Relaxed structures from a DFT study of interstitial H in amorphous InGaZnO4

They can include metastable forms and reference structures, such as a clean host or a free molecule. Learned potentials proposed many of the starting structures, and made any amorphous part.

A periodic cell (Ga24HIn24O96Zn24, charge -1), relaxed in HSE06:
169
Lattice="12.9229 0 0 0 12.9229 0 0 0 12.9229" pbc="T T T"
O 3.635 2.403 0.046
O 1.632 6.823 0.05
O 5.765 0.664 0.133
O 8.549 8.346 0.06
Ga 12.826 10.72 0.148
O 9.732 2.871 0.198
Ga 7.016 5.001 0.207
O 8.843 5.498 0.617
O 1.507 4.099 0.694
O 11.391 9.765 0.683
In 3.776 0.417 0.765
Ga 9.695 7.099 0.95
O 11.051 0.135 0.972
O 6.506 10.396 1.049
Ga 3.333 4.141 1.158
In 6.774 8.328 1.22
O 4.69 8.098 1.325
O 3.45 11.078 1.303
O 8.171 12.893 1.341
O 0.455 11.701 1.523
Ga 0.029 0.602 1.586
O 12.163 2.354 1.687
O 6.951 3.827 1.69
Zn 6.645 1.014 1.853
In 9.213 3.894 1.941
Ga 1.732 6.898 1.885
O 2.005 0.803 1.969
In 0.011 4.289 2.125
Ga 5.168 10.991 2.099
O 3.214 5.836 2.177
Ga 9.735 12.857 2.249
O 10.41 7.654 2.516
O 5.04 12.768 2.518
Zn 10.944 9.572 2.571
Zn 2.09 11.746 2.555
O 2.227 8.492 2.697
O 3.577 3.306 2.814
O 7.226 7.164 2.792
O 11.002 4.48 2.916
O 0.372 6.234 2.935
Ga 4.044 8.355 2.989
O 10.243 11.362 3.197
O 9.606 1.404 3.403
O 12.625 0.598 3.52
O 4.909 9.905 3.53
Ga 6.764 3.665 3.568
O 6.533 1.807 3.668
In 2.125 2.077 3.676
Zn 3.84 5.003 3.835
Zn 11.131 6.315 3.756
In 11.449 2.305 3.857
O 8.519 4.173 3.894
O 0.503 3.312 3.967
O 12.286 9.75 4.093
Zn 1.317 9.335 4.184
Zn 5.077 0.589 4.348
O 5.716 4.916 4.326
Ga 6.34 6.663 4.268
O 1.683 11.244 4.315
O 4.585 7.369 4.422
In 12.472 11.844 4.625
O 8.002 9.795 4.667
Zn 8.166 1.294 4.763
Zn 9.218 11.263 4.817
O 3.26 0.951 4.863
Zn 0.985 6.265 4.869
Zn 6.062 10.18 5.061
O 2.754 5.46 5.42
O 10.327 7.537 5.357
O 12.228 5.615 5.519
Ga 8.64 8.324 5.537
Zn 9.298 3.879 5.65
O 1.541 8.004 5.605
O 5.109 11.998 5.602
Zn 11.603 8.932 5.658
O 7.202 7.217 5.776
O 8.134 12.565 5.848
O 11.073 2.848 5.856
Zn 3.411 7.328 5.942
O 7.804 2.708 6.015
Zn 12.864 3.812 5.992
O 10.858 11.753 6.036
In 2.8 12.191 5.975
O 0.653 12.739 6.413
O 1.743 3 6.466
Zn 10.942 6.187 6.838
Ga 2.866 4.375 6.908
O 2.585 10.402 6.934
O 5.957 9.82 6.983
Zn 6.466 12.059 6.956
Zn 1.257 9.088 7.245
O 8.799 8.836 7.341
O 12.294 9.615 7.293
O 9.739 4.736 7.429
O 4.5 3.768 7.482
In 9.398 12.449 7.551
Ga 7.62 2.228 7.729
O 4.012 7.739 7.73
Zn 4.183 9.793 7.712
O 3.004 0.54 7.846
In 1.049 1.525 7.773
In 6.812 8.133 7.808
In 12.342 11.702 7.781
O 6.255 1.006 7.947
O 9.254 1.477 8.196
In 10.838 2.785 8.205
O 12.749 3.492 8.154
O 2.193 5.474 8.265
O 11.305 7.196 8.405
In 4.438 1.93 8.479
Zn 5.792 4.821 8.523
O 7.135 6.23 8.461
O 12.073 0.846 8.556
In 10.429 9.121 8.589
O 7.637 11.806 8.65
O 10.497 11.233 8.813
O 7.369 3.63 8.869
Ga 8.58 5.076 8.875
Ga 2.851 7.075 8.972
O 1.338 8.2 9.068
Zn 0.783 4.612 9.314
O 4.116 10.706 9.421
O 0.893 11.636 9.42
Ga 12.627 7.468 9.623
In 2.943 12.413 9.771
Ga 6.534 12.842 9.787
O 6.319 8.6 9.901
O 1.597 1.359 9.965
O 10.087 3.73 10.032
H 5.187 5.346 9.973
O 4.816 0.545 10.097
Zn 8.359 10.785 10.183
O 4.159 3.023 10.322
O 9.097 8.994 10.274
O 8.955 6.019 10.429
O 11.912 9.008 10.357
Zn 0.657 10.009 10.372
In 12.696 0.389 10.535
O 12.754 5.905 10.548
Ga 5.306 9.972 10.592
O 3.331 6.633 10.653
O 7.407 1.172 10.796
Ga 3.837 4.788 10.813
O 1.874 4.302 10.957
In 7.685 7.504 11.035
O 6.545 11.301 11.029
In 8.808 2.571 11.224
O 10.722 1.218 11.343
In 10.704 5.368 11.353
In 5.595 2.148 11.629
O 12.043 11.657 11.648
In 1.997 2.372 11.747
O 7.042 3.686 11.845
In 10.372 9.176 11.934
O 4.163 9.297 11.877
O 9.196 11.279 11.937
O 2.927 12.301 11.915
Ga 0.842 5.307 12.202
O 1.299 9.881 12.204
Ga 10.472 12.512 12.236
O 0.247 1.42 12.419
O 10.882 7.126 12.445
O 12.091 4.304 12.533
O 6.392 6.695 12.542
Ga 2.977 10.544 12.513
In 3.967 7.177 12.569
O 4.216 5.018 12.651
Ga 11.524 2.424 12.818
Zn 7.353 11.796 12.854

A periodic cell (Ga24HIn24O96Zn24, charge +1), relaxed in r2SCAN:
169
Lattice="12.9229 0 0 0 12.9229 0 0 0 12.9229" pbc="T T T"
Ga 11.183 1.964 0.093
Ga 6.985 5.135 0.098
O 8.52 8.343 0.064
O 5.84 0.809 0.17
O 9.605 2.886 0.244
Ga 12.739 10.793 0.261
In 3.817 0.476 0.679
O 1.56 4.019 0.65
O 8.768 5.518 0.663
O 11.265 9.865 0.728
O 10.877 0.173 0.875
Ga 9.667 7.107 0.958
O 6.429 10.434 0.983
Ga 3.332 4.225 1.188
In 6.787 8.39 1.244
O 4.699 8.135 1.288
O 3.411 11.107 1.29
O 8.097 12.771 1.467
Ga 0.157 0.704 1.647
H 6.069 3.438 1.611
O 0.38 11.781 1.632
O 12.09 2.347 1.699
O 6.745 4.122 1.699
Ga 1.753 6.956 1.836
O 2.063 0.901 1.912
In 12.788 4.372 1.935
Zn 6.629 0.937 1.956
In 9.097 3.939 2.017
Ga 5.122 11.005 2.082
O 3.197 5.856 2.207
Ga 9.698 12.843 2.285
O 10.379 7.651 2.534
O 4.998 12.79 2.512
Zn 10.934 9.538 2.615
Zn 2.119 11.807 2.558
O 2.238 8.536 2.667
O 3.695 3.293 2.753
O 0.342 6.285 2.812
O 7.222 7.162 2.792
O 10.922 4.485 2.951
Ga 4.055 8.354 2.962
O 10.341 11.423 3.265
O 9.599 1.452 3.392
O 4.903 9.916 3.518
O 12.729 0.705 3.572
O 6.55 1.792 3.745
In 2.128 2.19 3.7
In 11.474 2.382 3.846
Zn 3.897 5.005 3.82
Zn 11.099 6.335 3.776
O 0.506 3.459 3.852
O 8.465 4.28 3.973
O 12.298 9.725 4.078
Zn 1.342 9.364 4.182
Ga 6.365 6.638 4.274
O 1.662 11.278 4.291
Zn 5.052 0.567 4.363
Ga 6.831 3.528 4.386
O 4.608 7.349 4.378
O 5.698 4.903 4.531
In 12.418 11.86 4.539
Zn 0.989 6.286 4.733
O 7.999 9.781 4.691
O 3.251 0.992 4.845
Zn 8.237 1.172 4.77
Zn 9.248 11.209 4.866
Zn 6.051 10.193 5.032
O 2.739 5.485 5.346
O 10.3 7.57 5.389
O 12.217 5.682 5.458
Zn 9.411 3.954 5.638
O 1.569 7.997 5.562
Ga 8.604 8.319 5.623
O 5.069 12.009 5.617
Zn 11.611 8.941 5.657
O 7.18 7.162 5.835
O 7.742 2.771 5.934
O 11.086 2.917 5.856
Zn 12.899 3.897 5.919
Zn 3.428 7.342 5.893
O 8.129 12.537 5.879
O 10.851 11.729 6.037
In 2.739 12.23 5.959
O 1.743 3.008 6.34
O 0.623 12.793 6.39
Ga 2.896 4.367 6.797
Zn 10.977 6.237 6.832
O 2.51 10.427 6.928
O 5.932 9.865 6.95
Zn 6.448 11.982 6.968
Zn 1.26 9.033 7.235
O 4.576 3.766 7.279
O 12.303 9.584 7.307
O 9.7 4.816 7.42
O 8.696 8.765 7.436
In 9.402 12.441 7.605
In 0.993 1.594 7.737
Ga 7.608 2.241 7.693
O 4.136 7.763 7.666
Zn 4.146 9.9 7.654
In 12.362 11.695 7.734
In 6.611 8.09 7.793
O 2.931 0.615 7.851
O 6.245 1.021 7.899
O 9.254 1.532 8.064
O 12.782 3.563 8.075
In 10.86 2.836 8.214
O 2.318 5.388 8.249
In 4.424 1.984 8.343
O 11.312 7.184 8.427
O 12.017 0.911 8.53
Zn 5.733 4.687 8.619
In 10.41 9.116 8.583
O 6.899 6.236 8.728
O 7.598 11.825 8.666
O 7.445 3.648 8.834
Ga 8.514 5.186 8.823
O 10.55 11.24 8.831
Ga 2.974 7.014 8.888
O 1.445 8.075 8.986
Zn 0.816 4.648 9.263
O 4.149 10.91 9.32
O 0.845 11.732 9.442
Ga 12.697 7.511 9.574
In 2.883 12.543 9.8
Ga 6.47 12.92 9.755
O 6.34 8.804 9.876
O 4.7 3.569 9.988
O 4.753 0.787 10.09
O 1.521 1.479 10.059
O 10.265 3.701 10.108
Zn 8.113 10.647 10.153
O 9.082 8.979 10.259
O 11.911 8.997 10.349
O 8.967 5.997 10.414
In 12.6 0.435 10.51
O 12.811 5.932 10.508
O 3.776 6.517 10.464
Zn 0.409 10.246 10.519
Ga 5.204 10.087 10.558
O 7.389 1.245 10.729
In 7.65 7.519 10.928
O 1.869 4.312 10.956
Ga 3.697 4.728 10.952
O 6.408 11.441 11.037
In 8.796 2.65 11.159
O 10.559 1.119 11.315
In 10.768 5.406 11.346
In 5.608 2.24 11.559
O 11.982 11.627 11.644
O 7.059 3.767 11.817
O 4.034 9.318 11.766
In 10.321 9.178 11.941
O 9.033 11.187 11.904
O 2.928 12.306 11.909
In 1.725 2.427 11.969
Ga 10.329 12.377 12.145
Ga 0.838 5.426 12.183
O 1.187 9.938 12.291
O 6.338 6.786 12.43
O 0.074 1.309 12.508
In 4.064 7.235 12.476
O 10.856 7.171 12.451
Ga 2.893 10.551 12.523
O 3.661 2.414 12.681
O 4.274 5.031 12.693
O 12.159 4.634 12.751
Zn 7.277 11.854 12.841
O 1.801 6.852 12.895

A periodic cell (Ga24HIn24O96Zn24, charge +1), relaxed in HSE06:
169
Lattice="12.9229 0 0 0 12.9229 0 0 0 12.9229" pbc="T T T"
Ga 11.151 1.93 0.108
Ga 7.047 5.147 0.054
O 8.533 8.36 0.065
Ga 12.769 10.798 0.229
O 9.592 2.873 0.257
O 5.754 1.556 0.474
O 1.509 4.067 0.649
O 8.819 5.552 0.621
In 3.847 0.698 0.733
O 11.316 9.841 0.692
O 10.848 0.146 0.869
Ga 9.714 7.139 0.926
O 6.422 10.307 1.025
H 6.372 3.214 1.238
Ga 3.309 4.198 1.156
O 4.71 8.052 1.313
In 6.793 8.274 1.257
O 3.36 10.927 1.384
O 8.097 12.676 1.423
O 6.811 4.022 1.568
O 0.385 11.793 1.599
Ga 0.151 0.699 1.66
O 12.074 2.325 1.698
O 2.054 0.904 1.93
In 12.764 4.351 1.939
Ga 1.751 6.915 1.852
Zn 6.705 0.895 1.971
In 9.079 3.989 1.987
Ga 5.085 10.936 2.061
O 3.186 5.817 2.196
Ga 9.689 12.785 2.282
O 5.016 12.743 2.393
O 10.414 7.647 2.51
Zn 2.116 11.815 2.55
Zn 10.962 9.539 2.59
O 3.612 3.266 2.74
O 2.243 8.467 2.716
O 0.335 6.25 2.822
O 7.24 7.084 2.814
O 10.903 4.465 2.937
Ga 4.06 8.328 2.975
O 10.302 11.364 3.252
O 9.589 1.358 3.409
O 4.922 9.88 3.53
O 12.682 0.674 3.565
In 2.096 2.183 3.722
O 6.551 1.715 3.779
In 11.431 2.348 3.834
Zn 3.886 4.971 3.804
Zn 11.129 6.326 3.753
O 0.459 3.409 3.856
O 8.449 4.207 3.945
O 12.306 9.736 4.081
Zn 1.348 9.369 4.177
Zn 5.021 0.514 4.297
Ga 6.359 6.595 4.294
O 1.654 11.288 4.299
Ga 6.817 3.467 4.353
O 4.615 7.314 4.385
O 5.699 4.852 4.495
In 12.434 11.852 4.565
O 7.996 9.777 4.716
O 3.231 0.952 4.81
Zn 8.235 1.142 4.8
Zn 0.989 6.291 4.753
Zn 9.256 11.198 4.887
Zn 6.049 10.196 5.055
O 2.735 5.469 5.346
O 10.3 7.58 5.381
O 12.214 5.673 5.457
Zn 9.383 3.933 5.636
O 1.57 8.005 5.576
Ga 8.601 8.308 5.619
O 5.076 12.006 5.606
Zn 11.625 8.936 5.652
O 11.058 2.898 5.837
O 7.175 7.159 5.843
O 7.733 2.752 5.928
Zn 12.864 3.868 5.902
Zn 3.427 7.332 5.896
O 8.137 12.515 5.926
O 10.863 11.76 6.035
In 2.735 12.231 5.973
O 1.722 3.001 6.358
O 0.638 12.802 6.415
Ga 2.868 4.365 6.804
Zn 10.955 6.234 6.817
O 2.539 10.445 6.944
O 5.93 9.884 6.99
Zn 6.433 12.016 6.992
Zn 1.272 9.06 7.231
O 4.539 3.766 7.296
O 12.316 9.621 7.291
O 9.681 4.82 7.415
O 8.702 8.768 7.43
In 9.394 12.455 7.629
Ga 7.596 2.245 7.686
O 4.115 7.781 7.678
Zn 4.151 9.922 7.723
In 12.363 11.713 7.738
In 0.997 1.59 7.76
In 6.632 8.118 7.797
O 2.941 0.638 7.898
O 6.241 1.031 7.924
O 9.243 1.543 8.074
O 12.759 3.548 8.08
In 10.846 2.837 8.224
O 2.29 5.412 8.239
In 4.436 1.992 8.358
O 11.335 7.229 8.375
O 12.015 0.912 8.539
Zn 5.707 4.718 8.606
In 10.418 9.13 8.559
O 6.881 6.27 8.726
O 7.587 11.864 8.723
O 7.408 3.677 8.778
Ga 8.482 5.2 8.804
O 10.55 11.244 8.804
Ga 2.953 7.03 8.89
O 1.436 8.101 8.993
Zn 0.776 4.681 9.241
O 4.16 10.951 9.392
O 0.875 11.764 9.447
Ga 12.687 7.53 9.555
Ga 6.484 0.012 9.846
O 6.405 8.876 9.9
In 2.906 12.597 9.878
O 4.663 3.62 9.984
O 4.777 0.837 10.134
O 1.5 1.479 10.079
O 10.258 3.688 10.117
Zn 8.073 10.581 10.111
O 9.114 8.957 10.239
O 11.93 9.028 10.322
O 8.986 6.022 10.368
In 12.593 0.431 10.503
O 12.772 5.959 10.492
O 3.735 6.539 10.473
Zn 0.468 10.237 10.478
Ga 5.222 10.113 10.613
O 7.355 1.286 10.813
O 1.808 4.359 10.946
In 7.679 7.527 10.932
Ga 3.635 4.75 10.959
O 6.436 11.451 11.13
In 8.807 2.649 11.184
O 10.534 1.102 11.315
In 10.752 5.408 11.327
In 5.61 2.387 11.526
O 12 11.637 11.627
O 7.114 3.879 11.683
O 4.063 9.328 11.805
In 10.368 9.173 11.9
O 9.117 11.112 11.864
In 1.608 2.496 11.952
O 3.097 12.358 12.013
Ga 10.352 12.361 12.129
Ga 0.793 5.473 12.188
O 1.241 10.012 12.246
O 6.366 6.793 12.423
O 10.869 7.184 12.403
O 0.029 1.315 12.497
In 4.039 7.24 12.485
O 3.521 2.513 12.601
Ga 2.943 10.589 12.567
O 12.126 4.665 12.747
O 4.236 5.061 12.678
O 1.772 6.877 12.91
Zn 7.486 11.504 12.912

A periodic cell (Ga24HIn24O96Zn24, charge +1), relaxed in r2SCAN:
169
Lattice="12.9229 0 0 0 12.9229 0 0 0 12.9229" pbc="T T T"
O 5.815 0.684 0.136
Ga 11.159 1.956 0.095
H 8.7 2.796 0.079
O 8.517 8.35 0.066
Ga 7.077 4.994 0.17
Ga 12.712 10.826 0.264
O 9.555 2.809 0.561
O 8.915 5.523 0.558
In 3.792 0.442 0.686
O 1.55 3.997 0.66
O 11.236 9.896 0.728
O 10.866 0.18 0.896
Ga 9.734 7.153 0.919
O 6.446 10.423 1.011
Ga 3.342 4.17 1.204
O 4.737 8.093 1.315
In 6.815 8.38 1.297
O 3.405 11.084 1.307
O 8.09 12.825 1.44
O 0.358 11.795 1.646
Ga 0.126 0.718 1.674
O 12.045 2.364 1.702
O 6.943 3.927 1.73
Ga 1.748 6.953 1.829
O 2.032 0.911 1.915
Zn 6.612 1.022 1.899
In 12.801 4.366 1.967
In 9.142 4.175 2.144
Ga 5.135 11.029 2.09
O 3.184 5.845 2.181
Ga 9.664 12.869 2.309
O 10.406 7.669 2.52
O 4.979 12.81 2.505
Zn 10.908 9.579 2.621
Zn 2.109 11.818 2.561
O 2.235 8.538 2.656
O 3.647 3.292 2.808
O 0.35 6.29 2.833
O 7.271 7.137 2.824
O 10.968 4.528 3.047
Ga 4.05 8.381 2.966
O 10.312 11.431 3.276
O 9.608 1.411 3.477
O 4.904 9.935 3.52
O 12.72 0.726 3.592
Ga 6.67 3.681 3.605
O 6.524 1.823 3.697
In 2.101 2.174 3.742
Zn 3.813 5.039 3.831
Zn 11.148 6.399 3.807
In 11.435 2.384 3.887
O 0.478 3.447 3.876
O 8.372 4.348 4.031
O 12.287 9.742 4.079
Zn 1.331 9.374 4.168
Ga 6.344 6.651 4.29
O 1.652 11.284 4.295
Zn 5.056 0.601 4.353
O 5.646 4.929 4.391
O 4.601 7.403 4.402
In 12.407 11.873 4.549
O 7.996 9.815 4.723
O 3.245 0.963 4.844
Zn 8.157 1.281 4.786
Zn 1.001 6.33 4.758
Zn 9.226 11.271 4.891
Zn 6.039 10.198 5.046
O 2.735 5.516 5.394
O 10.294 7.597 5.391
O 12.246 5.723 5.492
O 1.58 8.035 5.57
Ga 8.587 8.334 5.634
O 5.087 12.024 5.607
Zn 9.265 3.982 5.674
Zn 11.596 8.977 5.663
O 7.156 7.187 5.844
O 11.056 2.966 5.891
Zn 12.913 3.922 5.906
Zn 3.434 7.375 5.921
O 8.139 12.595 5.928
O 7.838 2.714 6.026
In 2.745 12.217 5.963
O 10.847 11.755 6.059
O 1.768 3.001 6.311
O 0.622 12.796 6.394
Ga 2.894 4.365 6.821
Zn 10.978 6.265 6.836
O 5.918 9.862 6.969
O 2.5 10.436 6.96
Zn 6.459 11.983 6.958
Zn 1.252 9.035 7.258
O 12.295 9.591 7.317
O 4.554 3.749 7.352
O 9.696 4.853 7.42
O 8.685 8.736 7.458
In 1.007 1.593 7.726
Ga 7.602 2.199 7.698
O 4.129 7.765 7.702
Zn 4.137 9.898 7.676
In 12.352 11.702 7.738
In 9.387 12.468 7.651
In 6.593 8.082 7.814
O 2.927 0.596 7.866
O 6.23 1 7.955
O 12.833 3.562 8.049
In 10.891 2.874 8.116
O 2.323 5.379 8.28
O 9.234 1.541 8.371
In 4.411 1.96 8.391
O 11.307 7.188 8.448
O 12.011 0.927 8.526
Zn 5.733 4.648 8.648
In 10.4 9.118 8.59
O 6.872 6.18 8.653
O 7.576 11.793 8.67
Ga 8.499 5.239 8.78
O 10.541 11.248 8.846
O 7.522 3.6 8.926
Ga 2.973 7.004 8.925
O 1.439 8.066 9.009
Zn 0.81 4.644 9.282
O 4.131 10.871 9.361
O 0.824 11.737 9.449
Ga 12.688 7.506 9.605
In 2.864 12.517 9.819
Ga 6.392 12.837 9.76
O 6.304 8.701 9.921
O 4.715 0.76 10.129
O 1.522 1.468 10.072
O 4.78 3.543 10.068
O 10.388 3.702 10.08
Zn 8.095 10.637 10.166
O 9.061 8.972 10.264
O 11.906 9.018 10.339
O 8.951 5.987 10.393
In 12.585 0.449 10.504
In 8.78 2.502 10.545
O 12.806 5.917 10.527
O 3.79 6.483 10.489
Zn 0.41 10.25 10.527
Ga 5.176 10.006 10.585
O 7.361 1.095 10.771
O 1.869 4.285 10.969
Ga 3.699 4.693 10.971
In 7.666 7.501 11.017
O 6.378 11.362 11.038
O 10.474 1.174 11.363
In 10.735 5.411 11.361
In 5.67 2.202 11.627
O 11.941 11.662 11.647
O 4.005 9.26 11.804
O 7.317 3.552 11.936
In 10.321 9.233 11.918
O 9.011 11.195 11.903
O 2.886 12.271 11.927
In 1.731 2.402 11.987
Ga 0.822 5.399 12.199
Ga 10.284 12.398 12.175
O 1.151 9.942 12.307
O 10.885 7.226 12.393
O 0.036 1.326 12.493
O 6.393 6.64 12.486
In 4.096 7.165 12.521
Ga 2.873 10.514 12.548
O 3.669 2.389 12.718
O 4.275 4.978 12.71
O 12.118 4.634 12.785
Zn 7.228 11.877 12.843
O 1.789 6.832 12.892

A periodic cell (Ga24HIn24O96Zn24, charge +1), relaxed in HSE06:
169
Lattice="12.9229 0 0 0 12.9229 0 0 0 12.9229" pbc="T T T"
O 5.796 0.698 0.131
Ga 11.155 1.944 0.099
H 8.712 2.773 0.11
O 8.505 8.35 0.07
Ga 7.096 4.988 0.164
Ga 12.72 10.826 0.237
O 9.569 2.826 0.569
O 8.917 5.531 0.572
In 3.785 0.443 0.669
O 1.539 4.004 0.665
O 11.254 9.888 0.702
O 10.867 0.175 0.893
Ga 9.733 7.16 0.912
O 6.444 10.422 1.031
Ga 3.32 4.198 1.214
O 4.751 8.07 1.309
In 6.817 8.39 1.308
O 3.403 11.083 1.3
O 8.096 12.844 1.422
O 0.37 11.801 1.605
Ga 0.116 0.71 1.68
O 12.052 2.355 1.697
O 6.965 3.939 1.729
Ga 1.742 6.952 1.834
O 2.025 0.91 1.913
Zn 6.604 1.013 1.894
In 12.8 4.353 1.97
In 9.153 4.189 2.144
Ga 5.121 11.027 2.092
O 3.178 5.855 2.197
Ga 9.662 12.863 2.304
O 10.422 7.668 2.503
O 4.966 12.807 2.492
Zn 10.913 9.588 2.605
Zn 2.099 11.819 2.55
O 2.24 8.531 2.658
O 3.632 3.307 2.802
O 0.357 6.271 2.837
O 7.269 7.176 2.841
O 10.976 4.515 3.042
Ga 4.054 8.364 2.956
O 10.273 11.412 3.254
O 9.617 1.39 3.483
O 4.908 9.918 3.508
O 12.677 0.695 3.579
Ga 6.686 3.679 3.594
O 6.518 1.825 3.692
In 2.114 2.171 3.714
Zn 3.824 5.044 3.841
Zn 11.167 6.397 3.793
In 11.432 2.368 3.884
O 0.476 3.406 3.869
O 8.392 4.316 4.026
O 12.287 9.766 4.08
Zn 1.331 9.38 4.163
Zn 5.04 0.596 4.344
Ga 6.344 6.66 4.294
O 1.651 11.294 4.292
O 5.666 4.933 4.369
O 4.597 7.395 4.399
In 12.422 11.875 4.58
O 3.226 0.965 4.842
Zn 8.155 1.292 4.784
Zn 1.003 6.326 4.774
O 7.996 9.818 4.75
Zn 9.223 11.279 4.884
Zn 6.031 10.189 5.05
O 2.737 5.504 5.408
O 10.301 7.612 5.39
O 12.248 5.711 5.495
O 1.575 8.04 5.567
Ga 8.591 8.335 5.639
O 5.088 12.022 5.603
Zn 9.269 3.964 5.685
Zn 11.598 8.997 5.665
O 7.157 7.198 5.843
O 11.06 2.946 5.889
Zn 12.9 3.901 5.908
Zn 3.429 7.371 5.921
O 8.149 12.601 5.933
O 7.838 2.71 6.039
In 2.737 12.222 5.963
O 10.854 11.762 6.058
O 1.751 3.004 6.349
O 0.621 12.791 6.41
Ga 2.882 4.362 6.84
Zn 10.971 6.271 6.831
O 2.52 10.441 6.941
O 5.919 9.852 6.978
Zn 6.465 11.99 6.951
Zn 1.259 9.051 7.256
O 12.302 9.613 7.317
O 4.533 3.738 7.377
O 9.699 4.852 7.427
O 8.695 8.721 7.464
In 9.384 12.472 7.644
In 1.005 1.587 7.74
Ga 7.609 2.196 7.708
O 4.104 7.766 7.708
Zn 4.139 9.892 7.693
In 12.343 11.71 7.749
In 6.614 8.085 7.818
O 2.925 0.602 7.875
O 6.232 1.007 7.955
In 10.888 2.868 8.129
O 12.817 3.542 8.075
O 2.312 5.384 8.29
O 9.245 1.539 8.361
In 4.416 1.949 8.389
O 11.317 7.213 8.43
O 12.022 0.92 8.544
O 6.874 6.173 8.622
In 10.398 9.121 8.593
Zn 5.735 4.638 8.658
O 7.581 11.807 8.671
Ga 8.496 5.24 8.778
O 10.526 11.243 8.821
O 7.529 3.598 8.928
Ga 2.96 7.007 8.933
O 1.43 8.07 9.011
Zn 0.8 4.646 9.286
O 4.12 10.86 9.381
O 0.831 11.741 9.446
Ga 12.681 7.515 9.601
In 2.87 12.518 9.821
Ga 6.398 12.839 9.763
O 6.314 8.689 9.927
O 4.72 0.756 10.115
O 1.531 1.462 10.082
O 4.774 3.545 10.085
O 10.37 3.703 10.088
Zn 8.111 10.652 10.167
O 9.065 8.978 10.269
O 11.902 9.025 10.337
O 8.95 5.994 10.387
In 12.605 0.451 10.508
O 12.795 5.928 10.524
O 3.772 6.48 10.497
Zn 0.423 10.242 10.51
In 8.769 2.515 10.562
Ga 5.188 10 10.584
O 7.352 1.115 10.756
O 1.856 4.29 10.98
Ga 3.686 4.691 10.979
In 7.678 7.505 11.028
O 6.387 11.358 11.033
O 10.457 1.181 11.374
In 10.737 5.414 11.352
In 5.663 2.199 11.621
O 11.949 11.681 11.637
O 4.027 9.259 11.814
O 7.314 3.539 11.942
In 10.321 9.231 11.912
O 9.028 11.195 11.904
O 2.907 12.263 11.92
In 1.723 2.413 11.986
Ga 0.814 5.413 12.202
Ga 10.293 12.404 12.168
O 1.165 9.952 12.288
O 10.856 7.228 12.371
O 0.026 1.351 12.471
O 6.402 6.619 12.467
In 4.11 7.162 12.514
Ga 2.886 10.512 12.54
O 3.65 2.377 12.701
O 4.249 4.986 12.716
O 12.115 4.67 12.794
O 1.787 6.83 12.903
Zn 7.239 11.858 12.85
